Relaxed surfaces of AlSe (R-3m)

Miller indices refer to the conventional cell with roughly a = 3.8 Å, c = 24.2 Å. A slab's termination, or an adsorbate's site, needn't be the most stable one. Unless it was free, the lattice is the bulk crystal's, which may come from another functional.

A (0001) slab (4 Al and 4 Se atoms), relaxed in r2SCAN+rVV10:
8
Lattice="3.7677 0 0 -1.8839 3.2629 0 0 0 26.9428" pbc="T T F"
Se 0 0 6.951
Al 0 2.175 8.084
Al 0 2.175 10.651
Se 1.884 1.088 11.785
Se 0 2.175 15.158
Al 1.884 1.088 16.291
Al 1.884 1.088 18.859
Se 0 0 19.992

A (0001) slab (6 Al and 6 Se atoms), relaxed in r2SCAN+rVV10 with the first 4 atoms held:
12
Lattice="3.7677 0 0 -1.8839 3.2629 0 0 0 35.0686" pbc="T T F"
Se 0 2.175 15.086
Al 1.884 1.088 16.25
Al 1.884 1.088 18.818
Se 0 0 19.983
Se 0 0 6.951
Al 0 2.175 8.084
Al 0 2.175 10.651
Se 1.884 1.088 11.785
Se 1.884 1.088 23.283
Al 0 0 24.417
Al 0 0 26.985
Se 0 2.175 28.118
